Relaxed surfaces of BiBe8Ge8P15 (P1)

Miller indices refer to the conventional cell with roughly a = 10.5 Å, b = 10.5 Å, c = 6.4 Å, alpha = 65.9°, beta = 65.9°, gamma = 90.0°. A slab's termination, or an adsorbate's site, needn't be the most stable one. Unless it was free, the lattice is the bulk crystal's, which may come from another functional.

A (100) slab (16 Be, 2 Bi, 16 Ge and 30 P atoms), relaxed in r2SCAN with the first 34 atoms held:
64
Lattice="6.4251 0 0 2.1517 9.5725 0 0 0 33.1311" pbc="T T F"
Be 2.151 0.942 11.877
Be 6.443 5.72 11.927
P 4.23 0.442 12.381
P 2.085 5.233 12.371
Ge 5.34 2.383 13.075
Ge 3.212 7.137 13.088
P 1.132 1.815 13.594
P 5.411 6.567 13.668
Ge 2.121 3.852 14.233
Ge 6.452 8.587 14.239
P 4.291 3.397 14.929
P 2.211 8.116 14.923
Be 1.177 0.34 15.172
Be 5.353 5.272 15.437
P 3.13 0.063 15.969
P 7.456 4.967 15.995
Be 3.982 1.983 16.528
Be 2.152 6.724 16.603
Bi 6.302 1.388 16.937
P 4.229 6.195 17.083
Ge 1.114 3.519 17.822
Ge 5.346 8.124 17.786
P 3.237 2.795 18.379
P 7.527 7.481 18.385
Ge 4.298 4.791 18.959
Ge 2.138 9.452 19.073
P 6.468 4.357 19.686
P 4.352 9.076 19.684
Be 3.197 1.416 20.116
Be 7.473 6.2 20.141
P 5.279 1.031 20.739
P 3.143 5.847 20.704
Be 6.419 2.847 21.25
Be 4.286 7.625 21.3
Bi 3.454 9.544 7.557
P 6.4 4.089 7.706
Be 4.322 4.17 8.001
Ge 3.397 1.935 8.247
Ge 7.374 6.144 8.331
P 3.154 5.602 9.023
P 5.546 0.82 9.079
Ge 4.204 7.662 9.543
Ge 6.562 2.849 9.664
P 6.418 7.195 10.234
P 2.33 2.414 10.329
Be 3.236 4.291 10.814
Be 7.506 9.03 10.77
P 5.341 3.939 11.352
P 3.149 8.689 11.362
P 2.065 2.325 21.741
P 6.36 7.146 21.724
Ge 3.205 4.247 22.396
Ge 7.425 9.073 22.497
P 5.388 3.708 23.047
P 3.224 8.526 23.001
Ge 6.333 5.839 23.648
Ge 2.124 0.947 23.658
P 2.18 5.327 24.249
P 4.261 0.36 24.399
Be 5.604 2.089 24.444
Be 3.561 7.014 24.436
Be 1.669 3.566 25.146
P 5.419 6.976 25.38
P 0.985 1.741 25.525

A (100) slab (16 Be, 2 Bi, 16 Ge and 30 P atoms), relaxed in r2SCAN with the first 36 atoms held:
64
Lattice="6.4251 0 0 2.1517 9.5725 0 0 0 32.8716" pbc="T T F"
Be 2.151 0.942 11.542
Be 6.443 5.72 11.592
P 4.23 0.442 12.047
P 2.085 5.233 12.036
Ge 5.34 2.383 12.741
Ge 3.212 7.137 12.753
P 1.132 1.815 13.26
P 5.411 6.567 13.334
Ge 2.121 3.852 13.899
Ge 6.452 8.587 13.904
P 4.291 3.397 14.595
P 2.211 8.116 14.589
Be 1.177 0.34 14.837
Be 5.353 5.272 15.102
P 3.13 0.063 15.635
P 7.456 4.967 15.661
Be 3.982 1.983 16.194
Be 2.152 6.724 16.269
Bi 6.302 1.388 16.603
P 4.229 6.195 16.748
Ge 1.114 3.519 17.487
Ge 5.346 8.124 17.451
P 3.237 2.795 18.045
P 7.527 7.481 18.05
Ge 4.298 4.791 18.625
Ge 2.138 9.452 18.738
P 4.352 9.076 19.35
P 6.468 4.357 19.352
Be 3.197 1.416 19.782
Be 7.473 6.2 19.806
P 5.279 1.031 20.404
P 3.143 5.847 20.37
Be 6.419 2.847 20.915
Be 4.286 7.625 20.965
P 2.073 2.347 21.42
P 6.353 7.138 21.409
Bi 3.318 9.397 7.257
P 6.06 4.415 7.641
Ge 3.286 1.839 7.753
P 3.405 5.478 8.577
Ge 7.517 5.811 8.593
P 5.497 0.805 8.714
Ge 4.161 7.614 9.218
Ge 6.499 2.829 9.316
P 2.291 2.373 9.912
P 6.422 7.296 9.956
Be 3.234 4.247 10.418
Be 7.551 9.095 10.453
P 5.32 3.929 11.034
P 3.165 8.69 11.054
Ge 3.221 4.268 22.067
Ge 7.477 9.06 22.123
P 5.406 3.712 22.683
P 3.251 8.51 22.712
Ge 2.065 0.993 23.322
Ge 6.371 5.771 23.296
P 2.203 5.337 23.932
P 4.31 0.562 23.988
Be 5.688 2.212 24.162
Be 3.571 6.989 24.16
Be 1.695 3.602 24.871
Be 5.968 8.38 24.894
P 5.335 6.528 25.241
P 1.026 1.769 25.254

A (100) slab (16 Be, 2 Bi, 16 Ge and 30 P atoms), relaxed in r2SCAN with the first 36 atoms held:
64
Lattice="6.4251 0 0 2.1517 9.5725 0 0 0 32.8716" pbc="T T F"
Be 2.151 0.942 11.542
Be 6.443 5.72 11.592
P 4.23 0.442 12.047
P 2.085 5.233 12.036
Ge 5.34 2.383 12.741
Ge 3.212 7.137 12.753
P 1.132 1.815 13.26
P 5.411 6.567 13.334
Ge 2.121 3.852 13.899
Ge 6.452 8.587 13.904
P 4.291 3.397 14.595
P 2.211 8.116 14.589
Be 1.177 0.34 14.837
Be 5.353 5.272 15.102
P 3.13 0.063 15.635
P 7.456 4.967 15.661
Be 3.982 1.983 16.194
Be 2.152 6.724 16.269
Bi 6.302 1.388 16.603
P 4.229 6.195 16.748
Ge 1.114 3.519 17.487
Ge 5.346 8.124 17.451
P 3.237 2.795 18.045
P 7.527 7.481 18.05
Ge 4.298 4.791 18.625
Ge 2.138 9.452 18.738
P 4.352 9.076 19.35
P 6.468 4.357 19.352
Be 3.197 1.416 19.782
Be 7.473 6.2 19.806
P 5.279 1.031 20.404
P 3.143 5.847 20.37
Be 6.419 2.847 20.915
Be 4.286 7.625 20.965
P 2.073 2.347 21.42
P 6.353 7.138 21.409
Bi 3.315 9.403 7.251
P 6.276 4.252 7.511
Ge 3.28 1.841 7.765
P 3.335 5.525 8.606
Ge 7.502 5.787 8.57
P 5.498 0.799 8.714
Ge 4.139 7.632 9.23
Ge 6.521 2.814 9.314
P 2.305 2.366 9.929
P 6.404 7.275 9.934
Be 3.228 4.248 10.423
Be 7.54 9.08 10.45
P 5.323 3.93 11.022
P 3.156 8.702 11.064
Ge 3.218 4.265 22.068
Ge 7.474 9.057 22.122
P 5.405 3.702 22.688
P 3.252 8.5 22.717
Ge 2.058 0.99 23.318
Ge 6.363 5.767 23.293
P 2.189 5.321 23.934
P 4.296 0.545 23.991
Be 5.675 2.199 24.166
Be 3.558 6.975 24.163
Be 1.677 3.585 24.867
Be 5.953 8.362 24.893
P 5.323 6.508 25.243
P 1.013 1.751 25.255

A (1-10) slab (16 Be, 2 Bi, 16 Ge and 30 P atoms), relaxed in r2SCAN with the first 29 atoms held:
64
Lattice="6.4251 0 0 -2.1165 12.1097 0 0 0 27.7058" pbc="T T F"
P -0.039 2.334 11.043
P 2.114 8.391 11.022
Be 4.309 3.04 11.149
Ge 2.184 6.049 11.094
Be 0.034 9.098 11.09
Ge -2.087 12.101 11.144
P 4.368 5.222 11.163
P 0.084 11.264 11.269
Be -0.939 6.167 12.711
P 3.259 2.14 12.863
P -0.985 8.321 12.853
Ge 1.078 3.01 12.981
P 1.014 5.374 13.001
Ge 3.223 9.083 12.964
Be 1.088 12.079 12.983
P 3.183 11.42 13.067
Bi 4.186 5.463 14.639
P -0.032 11.433 14.724
Ge 4.295 2.856 14.824
Be 1.865 6.157 14.841
Ge 0.005 9.116 14.834
Be -2.099 12.084 14.82
P 0.084 2.144 14.921
P 2.174 8.29 14.923
P 1.12 5.238 16.641
P 3.295 11.273 16.578
Be 1.08 3.021 16.674
Be 3.237 9.084 16.696
Ge 1.096 12.083 16.652
Bi 0.095 11.576 6.84
P 0.105 2.311 7.333
P 4.311 5.384 7.268
P 2.378 8.222 7.319
Ge 0.387 9.078 7.747
Be 0.048 0.295 7.846
Ge 4.59 3.201 7.889
Be 2.431 6.202 7.877
P 1.134 5.183 9.195
Ge -1.042 6.048 9.227
Be 3.212 9.062 9.224
P 3.277 11.264 9.238
Ge 3.221 0.012 9.328
Be 1.034 3.013 9.257
P -1.122 8.375 9.344
P 3.115 2.349 9.413
P 3.168 2.298 16.778
P -1.083 8.453 16.823
Ge -1.003 6.113 16.861
P -0.096 2.335 18.43
Ge 0.017 0.008 18.515
P 2.061 8.39 18.454
Be 4.25 3.014 18.582
Ge 2.19 6.06 18.562
Be -0.01 9.119 18.604
P 0.082 11.279 18.598
P 4.344 5.198 18.713
Be 3.464 0.223 19.921
Ge 1.416 3.161 19.948
Ge 3.583 9.226 19.948
Be -0.809 6.261 19.999
P 3.367 2.261 20.502
P 1.107 5.382 20.504
P -0.893 8.328 20.505
P 3.265 11.454 20.469

A (010) slab (32 Be, 4 Bi, 32 Ge and 60 P atoms), relaxed in r2SCAN with the first 68 atoms held:
128
Lattice="10.4738 0 0 -5.2366 11.7349 0 0 0 33.2404" pbc="T T F"
P 3.797 1.768 11.932
P 9.063 1.769 11.928
P 1.179 7.635 11.932
P 6.445 7.637 11.928
Be 2.649 0.029 12.533
Be 7.88 0.011 12.505
Be 0.03 5.896 12.533
Be 5.262 5.878 12.505
P 6.563 4.156 12.915
P 3.945 10.023 12.915
P 1.324 4.179 12.991
P -1.294 10.047 12.991
Ge 0.041 2.342 13.679
Ge 5.228 2.366 13.657
Ge -2.577 8.209 13.679
Ge 2.609 8.234 13.657
P 1.497 0.615 14.248
P 6.652 0.626 14.242
P -1.121 6.483 14.248
P 4.034 6.494 14.242
Ge 7.968 4.692 14.698
Ge 5.35 10.559 14.698
Ge 2.617 4.713 14.866
Ge -0.001 10.58 14.866
P 3.882 2.849 15.526
P -1.274 2.917 15.519
P 1.264 8.717 15.526
P -3.892 8.785 15.519
Be 7.7 1.432 15.945
Be 5.081 7.299 15.945
Be 2.602 1.162 16.04
Be -0.016 7.03 16.04
P 1.191 5.292 16.63
Bi 6.285 5.295 16.611
P -1.427 11.159 16.63
Bi 3.667 11.163 16.611
Be 0.014 3.536 17.216
Be -2.604 9.403 17.216
Be 5.044 3.318 17.285
Be 2.426 9.185 17.285
P 6.503 1.831 17.716
P 1.35 1.852 17.717
P -1.269 7.719 17.717
P 3.885 7.698 17.716
Ge 2.623 5.853 18.398
Ge 0.005 11.721 18.398
Ge 0.111 0.059 18.514
Ge -2.508 5.926 18.514
P -1.126 4.118 19.004
P 4.039 4.094 18.996
P -3.745 9.985 19.004
P 1.421 9.961 18.996
Ge 2.627 2.367 19.59
Ge 7.88 2.375 19.559
Ge 0.009 8.235 19.59
Ge 5.262 8.242 19.559
P 3.939 0.545 20.264
P 9.188 0.57 20.309
P 1.32 6.412 20.264
P 6.57 6.438 20.309
Be 0.028 4.706 20.748
Be 5.265 4.706 20.695
Be -2.59 10.573 20.748
Be 2.647 10.573 20.695
P 1.179 2.956 21.313
P 6.445 2.957 21.309
P -1.439 8.823 21.313
P 3.827 8.825 21.309
Bi -4.598 10.61 7.031
P 3.22 4.711 7.485
P 4.005 0.857 8.232
P 6.59 6.602 8.204
Be 2.836 2.711 8.336
Be 5.402 8.374 8.251
P 9.173 0.357 8.368
Be 8.44 2.49 8.423
P 1.498 6.065 8.383
Be 0.714 8.333 8.425
Ge -0.32 4.349 8.944
Ge -2.581 10.797 8.946
Ge 5.13 4.927 8.974
Ge 2.299 10.245 8.954
P 6.643 3.037 9.478
P -1.137 8.865 9.491
P 1.307 2.871 9.734
P 3.954 8.736 9.685
Ge 5.253 1.226 10.14
Ge -2.608 7.067 10.114
Ge 0.024 1.005 10.271
Ge 2.653 6.897 10.316
P -1.29 5.279 10.88
P -3.845 11.011 10.934
P 1.306 11.137 10.891
P 3.976 5.155 10.991
Be 7.852 3.574 11.281
Be 5.262 9.343 11.341
Be -0.005 9.439 11.336
Be 2.616 3.486 11.399
Be 0.02 1.207 21.896
Be 5.224 1.187 21.893
Be -2.642 7.089 21.928
Be 2.654 7.06 21.882
P 3.942 5.316 22.317
P -1.26 5.455 22.312
P -3.914 11.202 22.289
P 1.355 11.278 22.296
Ge 7.919 3.662 23.004
Ge 0.035 9.504 23.018
Ge 5.252 9.455 23.039
Ge 2.592 3.571 23.076
P 9.277 1.874 23.552
P 1.478 7.756 23.604
P 3.903 1.671 23.747
P 6.566 7.563 23.75
Ge 7.589 0.387 24.272
Ge 5.186 5.661 24.258
Ge -0.247 6.21 24.321
Ge -2.775 11.51 24.277
Be 5.762 2.081 24.691
Be -2.072 7.952 24.723
P 6.672 3.973 24.929
P 1.271 4.299 24.949
P 4.06 10.404 24.904
P -1.218 9.863 24.96
Be 0.237 2.094 25.059
Be 2.905 8.238 25.124
P 0.604 0.034 25.826
Bi 3.273 5.876 26.255

A (110) slab (16 Be, 2 Bi, 16 Ge and 30 P atoms), relaxed in r2SCAN with the first 32 atoms held:
64
Lattice="6.4251 0 0 -0.0052 14.8184 0 0 0 24.4188" pbc="T T F"
Be 1.83 0.013 10.189
Ge 5.388 2.02 10.22
Be 5.446 12.701 10.178
Ge 2.146 3.725 10.297
Be 5.321 5.564 10.32
Be 2.134 7.4 10.317
Ge 5.329 9.233 10.319
Ge 2.143 11.084 10.294
Bi 4.146 14.629 10.883
P 0.991 5.647 10.98
P 4.201 7.304 10.968
P 0.973 12.99 10.971
P 1.085 1.812 11.11
P 4.317 3.849 11.134
P 1.102 9.158 11.129
P 4.327 11.152 11.122
Be 1.045 1.843 13.327
Be 4.267 3.668 13.3
Ge 1.031 5.542 13.317
Ge 4.237 7.412 13.285
Be 1.044 9.274 13.319
Be 4.268 11.136 13.304
Ge 1.038 12.968 13.334
Ge 4.254 14.811 13.491
P 3.148 9.391 13.944
P 6.346 3.6 14.007
P 6.346 11.03 14.01
P 3.127 1.939 14.053
P 3.248 5.43 14.078
P 6.407 7.5 14.112
P 0.049 0.089 14.202
P 3.218 12.849 14.205
Ge 3.21 5.496 6.839
Ge 3.246 12.968 6.877
Ge 0.051 14.77 6.938
Ge 0.016 7.351 7.631
Be 0.029 3.683 7.729
Be 0.03 11.144 7.742
Be 3.213 1.795 7.763
Be 3.146 9.237 7.771
P 5.354 1.899 7.863
P 5.291 9.331 7.94
P 2.139 3.639 7.956
P 2.138 11.073 7.956
P 5.386 12.902 8.003
P 5.306 5.443 8.077
P 2.233 7.366 8.075
P 2.171 14.801 8.055
Be 5.683 7.344 15.983
Be 3.331 5.218 16.208
Ge 3.198 1.886 16.414
Ge 0.029 3.672 16.366
Ge 2.815 9.174 16.367
Ge 6.363 11.215 16.351
Be 3.118 12.918 16.423
Be 6.321 0.035 16.508
P 1.997 14.729 16.762
P 5.193 9.149 16.971
P 5.179 13.066 16.962
P 5.307 5.631 17.156
P 5.357 1.825 17.283
P 2.164 3.816 17.3
P 2.044 11.152 17.305
Bi 0.383 7.55 18.328

A (111) slab (16 Be, 2 Bi, 16 Ge and 30 P atoms), relaxed in r2SCAN with the first 32 atoms held:
64
Lattice="9.8048 0 0 -1.3864 9.7129 0 0 0 24.4831" pbc="T T F"
P 7.692 0.343 10.323
P 8.32 4.056 10.35
P 2.149 5.159 10.341
P 2.707 8.924 10.347
P 5.704 6.427 10.44
P 1.535 1.62 10.531
P 4.868 2.934 10.497
P -0.688 7.741 10.471
Be 7.026 8.077 10.864
Ge 5.577 0.814 11.198
Ge 9.121 2.022 11.176
Be 2.812 3.248 11.196
Be 6.32 4.431 11.176
Ge 0.021 5.64 11.2
Ge 3.504 6.879 11.162
Be 0.714 9.309 11.177
Bi 6.791 8.116 13.283
P 2.687 3.251 13.362
P 6.332 4.267 13.368
P 0.776 9.235 13.382
P 5.659 0.806 13.533
P 9.089 2.168 13.523
P 0.154 5.605 13.525
P 3.402 6.934 13.506
Ge 3.494 1.24 14.207
Be 7.008 2.384 14.209
Be 0.726 3.648 14.199
Ge 4.191 4.82 14.173
Ge 7.778 5.883 14.227
Be 1.367 7.278 14.205
Ge 0.097 0.112 14.26
Be 4.614 8.55 14.271
Bi 8.181 9.492 6.621
P 5.588 8.545 7.035
P 3.531 1.194 7.218
P 4.249 4.91 7.188
P 7.887 5.795 7.268
P 1.659 7.258 7.639
P 7.128 2.42 7.738
P 0.785 3.795 7.841
Be 2.309 5.265 8.039
Ge 4.886 2.891 8.129
Ge 5.807 6.431 8.054
Ge -0.57 7.45 8.109
Ge 1.433 1.637 8.167
Be 8.503 3.979 8.164
Be 2.502 9.081 8.232
Be 7.257 0.445 8.256
P 7.061 2.388 16.4
P 0.758 3.592 16.387
P 1.38 7.14 16.419
P 5.058 8.432 16.433
P 4.282 4.791 16.506
P 3.527 1.281 16.573
P 7.765 6.038 16.558
P -1.297 9.699 16.605
Be 5.051 2.809 16.707
Be 5.663 6.395 16.684
Be -0.656 7.673 16.705
Be 1.404 1.629 16.755
Ge 2.863 8.798 16.846
Ge 7.727 0.434 17.621
Ge 8.481 3.94 17.561
Ge 2.141 5.129 17.616

A (1-20) slab (24 Be, 3 Bi, 24 Ge and 45 P atoms), relaxed in r2SCAN with the first 37 atoms held:
96
Lattice="6.4251 0 0 0.0405 19.6118 0 0 0 28.0413" pbc="T T F"
P 2.241 17.371 11.461
Ge 0.027 8.242 11.575
Ge 0.07 18.193 11.661
P 1.143 4.161 11.805
P 1.172 14.048 11.815
Ge 5.369 4.883 12.179
Ge 5.38 14.711 12.206
Bi 6.343 10.726 12.389
P 6.386 0.788 12.453
Be 4.309 1.402 12.817
Be 4.022 11.293 12.839
P 5.319 6.988 13.166
P 5.34 16.835 13.184
Be 3.237 7.696 13.35
Be 3.245 17.478 13.356
P 4.368 3.417 13.654
P 4.331 13.236 13.72
Ge 2.184 4.209 13.904
Ge 2.162 14.035 13.95
P 3.299 19.533 14.064
P 3.277 9.762 14.158
Ge 1.078 0.682 14.502
P 2.114 6.404 14.722
Ge 1.155 10.507 14.687
P 2.125 16.222 14.723
Be 0.034 7.033 15.051
Be 0.058 16.789 15.058
P 1.014 2.863 15.414
Be 5.486 3.707 15.445
P 1.072 12.679 15.534
Be 5.394 13.302 15.662
P 0.084 8.971 16.036
P 0.124 18.759 15.971
Ge 4.339 9.793 16.236
Ge 4.335 19.455 16.15
P 5.44 5.648 16.39
P 5.452 15.373 16.38
P 3.05 2.398 7.39
Bi 2.404 19.378 7.41
P 2.982 11.935 7.463
P 2.29 9.8 7.784
Ge 1.213 3.522 8.194
Ge 1.239 13.315 8.15
P 1.148 5.72 8.368
P 1.19 15.535 8.409
Be 0.331 9.833 8.624
Be 0.21 19.608 8.602
Be 5.648 6.176 9.094
P 6.311 11.812 9.104
P 6.332 1.964 9.206
Be 5.705 15.972 9.166
Ge 4.172 2.739 9.443
P 5.439 8.309 9.421
Ge 4.17 12.562 9.429
P 5.469 18.108 9.557
Ge 3.222 9.176 9.866
Ge 3.255 18.909 9.979
P 4.21 4.977 10.101
P 4.207 14.8 10.123
Be 2.14 5.569 10.414
Be 2.14 15.458 10.453
Be 1.18 12.124 10.86
P 3.151 1.397 11.013
P 3.104 11.247 10.963
Be 1.082 2.079 11.148
P 2.248 7.557 11.306
Ge 3.25 6.334 16.776
Ge 3.274 16.093 16.768
P 4.276 12.005 16.984
Bi 4.311 2.318 17.1
Be 1.877 2.903 17.364
Be 2.207 12.579 17.365
P 3.179 8.445 17.77
P 3.192 18.194 17.751
Be 1.065 9.097 17.997
Be 1.076 18.814 17.975
P 2.109 4.877 18.211
P 2.128 14.613 18.166
P 1.17 1.295 18.616
Ge 6.396 5.791 18.607
Ge 6.382 15.531 18.562
P 1.163 11.211 18.662
Ge 5.37 11.856 19.063
Be 4.688 18.496 19.303
Be 4.639 8.721 19.366
Ge 5.651 2.161 19.467
P 0.113 7.879 19.518
Be 3.621 14.44 19.528
P 0.131 17.593 19.502
Be 3.439 4.192 19.714
Ge 2.858 1.989 20.014
P 5.485 13.993 20.116
P 5.463 4.371 20.241
P 4.319 10.451 20.585
P 4.47 0.546 20.695
Ge 1.962 10.406 20.738

A (011) slab (32 Be, 4 Bi, 32 Ge and 60 P atoms), relaxed in r2SCAN with the first 44 atoms held:
128
Lattice="10.4738 0 0 5.2381 18.9113 0 0 0 26.108" pbc="T T F"
Be 8.012 0.795 10.979
Be 5.394 10.25 10.979
Be 2.636 0.735 11.259
Be 10.492 10.191 11.259
P 3.74 2.581 11.576
P 9.059 2.586 11.564
P 6.442 12.042 11.564
P 11.596 12.037 11.576
Be 2.589 4.357 11.942
Be 10.445 13.812 11.942
Be 7.831 4.386 11.957
Be 5.213 13.842 11.957
P 3.905 6.03 12.382
P 9.155 6.077 12.402
P 6.537 15.533 12.402
P 11.761 15.485 12.382
Ge 2.509 7.875 12.664
Ge 7.852 7.998 12.722
Ge 10.365 17.33 12.664
Ge 5.235 17.454 12.722
P 1.428 0.368 13.057
Bi 6.808 0.386 13.051
Bi 4.19 9.842 13.051
P 9.284 9.824 13.057
Ge 10.476 2.19 13.409
Ge 5.125 2.36 13.409
Ge 7.858 11.646 13.409
Ge 12.981 11.815 13.409
P 1.295 4.118 13.703
P 6.53 4.196 13.717
P 9.151 13.573 13.703
P 3.912 13.651 13.717
Be 5.21 5.864 14.149
Be 13.066 15.32 14.149
Be 10.447 5.811 14.156
Be 7.829 15.267 14.156
P 6.436 7.626 14.542
P 11.602 7.616 14.52
P 8.984 17.072 14.52
P 14.292 17.082 14.542
Be 2.605 0.007 14.873
Be 10.461 9.463 14.873
Be 5.431 9.421 15.097
Be 13.287 18.877 15.097
Bi 13.784 17.696 7.163
Ge 4.717 11.537 7.329
Ge 10.014 11.426 7.398
P 8.499 17.865 7.568
P 3.909 3.17 7.826
P 9.141 3.271 7.822
P 6.637 12.838 7.818
P 11.882 12.805 7.822
Ge 7.974 1.271 7.98
Ge 2.784 1.13 8.135
P 3.93 6.859 8.533
P 9.156 6.855 8.507
Be 10.899 14.535 8.597
Be 5.742 14.609 8.567
P 11.791 16.531 8.641
P 6.727 16.689 8.597
Be 2.912 4.973 8.696
Be 8.119 5 8.699
Be 10.327 18.068 9.118
Be 5.23 18.117 9.165
Be 2.912 8.525 9.381
Be 8.191 8.524 9.373
P 3.973 10.46 9.37
P 6.339 0.947 9.519
P 9.233 10.454 9.464
P 1.101 0.987 9.611
Ge 5.183 2.94 9.782
Ge 10.444 3.001 9.754
Ge 7.869 12.375 9.752
Ge 13.085 12.367 9.766
P 1.397 4.767 10.142
P 9.322 14.234 10.091
P 4.108 14.258 10.078
P 6.614 4.733 10.153
Ge 5.162 6.56 10.431
Ge 10.378 6.563 10.408
Ge 7.861 16.025 10.54
Ge 13.088 16.026 10.529
P 6.574 8.441 10.773
P 11.733 8.446 10.777
P 14.431 17.893 10.825
P 9.126 17.905 10.857
P 11.727 11.235 15.25
P 3.87 1.766 15.297
P 9.196 1.78 15.338
P 6.594 11.214 15.267
Ge 5.266 13.077 15.53
Ge 10.439 13.106 15.605
Ge 2.512 3.637 15.7
Ge 7.777 3.662 15.675
P 3.984 5.463 15.94
P 9.263 5.452 15.967
P 6.743 14.841 15.989
P 11.933 14.888 16.016
Ge 2.543 7.227 16.315
Ge 5.332 16.711 16.312
Ge 7.852 7.254 16.352
Ge 10.426 16.741 16.378
P 3.701 9.222 16.5
P 8.978 9.274 16.561
P 6.602 18.674 16.636
Be 5.526 1.727 16.676
P 11.75 18.666 16.736
Be 10.754 1.66 16.801
Be 13.06 11.005 16.877
Be 7.73 11.07 17.04
Be 10.764 5.18 17.424
Be 5.504 5.27 17.384
P 4.1 12.438 17.455
P 9.181 12.602 17.518
Be 8.272 14.579 17.535
Be 13.575 14.563 17.46
P 1.32 3.326 17.621
P 6.518 3.38 17.551
Ge 5.369 9.072 17.979
Ge 13.718 18.543 17.98
Ge 10.624 8.952 18.099
P 14.532 16.301 18.195
P 11.778 6.942 18.283
P 6.508 7.041 18.261
P 9.187 16.323 18.311
P 5.867 11.27 18.506
Ge 7.315 17.694 18.729
Bi 11.184 11.415 18.958

A (121) slab (24 Be, 3 Bi, 24 Ge and 45 P atoms), relaxed in r2SCAN with the first 37 atoms held:
96
Lattice="9.8048 0 0 0.027 12.8528 0 0 0 28.079" pbc="T T F"
P 2.068 4.336 11.7
P 2.015 10.732 11.663
Ge 6.392 9.465 11.805
Ge 6.321 3.212 11.87
Bi 5.405 11.88 12.024
P 5.52 5.395 12.098
Be 9.785 10.706 12.442
Be 0.012 4.284 12.464
P 9.154 6.372 12.61
P 9.194 12.82 12.638
Be 3.52 5.337 13.004
Be 3.227 11.797 13.099
P 2.904 7.444 13.295
P 2.859 1.029 13.376
Ge 7.026 6.392 13.594
Ge 7.102 0.074 13.69
P 6.317 8.588 13.941
P 6.289 2.236 14.008
Ge 0.704 7.503 14.144
Ge 0.694 1.095 14.175
P 9.692 3.267 14.377
Be 4.226 8.7 14.446
P 9.712 9.691 14.389
Be 4.208 2.103 14.715
P 3.532 4.16 14.86
P 3.506 10.7 14.901
Be 7.731 3.222 15.302
Be 7.719 9.639 15.302
P 7.159 5.266 15.629
P 7.153 11.729 15.686
Ge 1.391 4.268 15.83
Ge 1.391 10.704 15.895
P 0.602 6.447 16.238
P 0.655 0.052 16.274
Ge 4.978 5.18 16.379
Ge 4.935 11.78 16.444
Bi 3.991 7.595 16.598
Bi 6.879 3.215 7.016
Ge 7.005 0.472 7.177
Ge 6.921 7.289 7.379
P 6.956 9.645 7.515
P 0.7 10.797 7.944
P 0.735 4.392 7.98
P 4.306 5.507 8.541
Be 1.131 8.932 8.548
P 4.293 11.821 8.463
Be 1.111 2.518 8.584
Be 5.053 3.611 8.737
Be 5.212 9.95 8.721
Ge 8.394 4.294 9.003
Ge 8.389 10.661 9.039
P 7.748 0.057 9.338
P 7.735 6.494 9.439
Ge 2.261 5.3 9.521
Ge 2.236 11.717 9.489
Be 5.584 0.101 9.761
P 1.305 1.023 9.95
P 1.316 7.441 9.912
Be 5.604 6.346 10.091
P 4.927 2.14 10.277
P 4.946 8.439 10.273
Be 9.052 1.094 10.761
Be 9.108 7.492 10.755
P 8.518 3.178 11.091
P 8.576 9.543 11.092
Ge 2.823 2.171 11.327
Ge 2.831 8.584 11.271
P 4.128 1.119 16.75
Be 8.363 6.416 16.938
Be 8.43 12.829 16.994
P 7.728 2.043 17.057
P 7.743 8.506 17.097
Be 2.116 1.016 17.635
Be 1.826 7.409 17.775
P 1.512 3.105 17.92
P 1.482 9.544 18.007
Ge 5.713 2.126 18.218
Ge 5.775 8.63 18.326
Ge 9.074 3.067 18.597
P 4.878 4.342 18.57
P 4.886 10.855 18.628
Ge 9.071 9.508 18.666
P 8.316 5.222 18.837
Be 2.714 4.576 18.897
P 8.292 11.655 18.916
Be 2.721 11.017 18.955
Be 6.378 5.677 19.417
Be 6.365 12.161 19.48
P 2.211 0.079 19.697
P 2.233 6.457 19.746
Ge 0.002 0.124 19.866
Ge 0.03 6.508 19.9
P 6.332 1.249 20.322
P 6.383 7.611 20.345
P 8.482 1.889 20.589
P 8.517 8.273 20.639
